Relaxed structures: Pnma NiSi(001) on Pmc21 ScAlN2(010) [wurtzite (10-10)]

1 cell of NiSi(001) on 1 of ScAlN2(010), with [010] along [100]; the film is strained by −0.2% and −3.4% in the plane and +2.2% along its normal. The learned potential PET-MAD placed the film on the substrate, for up to three pairs of terminations. DFT then relaxed up to 6 Å on each side of the interface, with the rest of the substrate held and the rest of the film rigid, and the same atoms of each slab alone.

The slab of Pmc21 ScAlN2(010) [wurtzite (10-10)] alone (8 Al, 16 N and 8 Sc atoms), relaxed in r2SCAN+rVV10:
32
Lattice="3.3217 0 0 0 4.9339 0 0 0 34.56" pbc="T T F"
N 3.315 2.862 6.61
Sc 3.316 4.903 6.585
Al 1.654 2.433 7.447
N 1.654 0.511 7.592
N 1.655 2.97 9.261
Al 1.656 4.844 9.381
N 3.317 0.309 10.286
Sc 3.318 2.473 10.333
Sc 0 0.003 12.402
N 0 2.775 12.45
Al 1.661 2.375 13.377
N 1.661 0.497 13.496
N 1.661 2.964 15.149
Al 1.661 4.842 15.268
N 0 0.308 16.195
Sc 0 2.47 16.242
Sc 0 0.003 18.318
N 0 2.775 18.366
Al 1.661 2.375 19.293
N 1.661 0.497 19.412
N 1.661 2.964 21.064
Al 1.661 4.842 21.183
N 0 0.308 22.11
Sc 0 2.47 22.158
Sc 0 0.004 24.229
N 0 2.779 24.276
Al 1.661 2.371 25.184
N 1.661 0.497 25.303
N 1.662 2.97 26.977
Al 1.661 4.893 27.117
N 0 0.4 27.951
Sc 0.001 2.44 27.996

The strained slab of Pnma NiSi(001) alone (10 Ni and 10 Si atoms), relaxed in r2SCAN+rVV10:
20
Lattice="3.3217 0 0 0 4.9339 0 0 0 25.92" pbc="T T F"
Si 0.005 0.138 6.495
Ni 1.666 3.588 7.026
Ni 1.667 1.078 7.666
Si 0.006 2.593 8.183
Si 1.667 4.378 9.176
Ni 0.006 0.986 9.799
Ni 0.006 3.445 10.453
Si 1.667 1.915 11.059
Si 0.006 0.133 11.997
Ni 1.666 3.534 12.633
Ni 1.667 1.066 13.285
Si 0.006 2.6 13.92
Si 1.669 4.378 14.834
Ni 0.008 0.974 15.472
Ni 0.007 3.457 16.104
Si 1.669 1.928 16.708
Si 0.006 0.137 17.719
Ni 1.667 3.57 18.227
Ni 1.667 1.138 18.88
Si 0.007 2.603 19.361
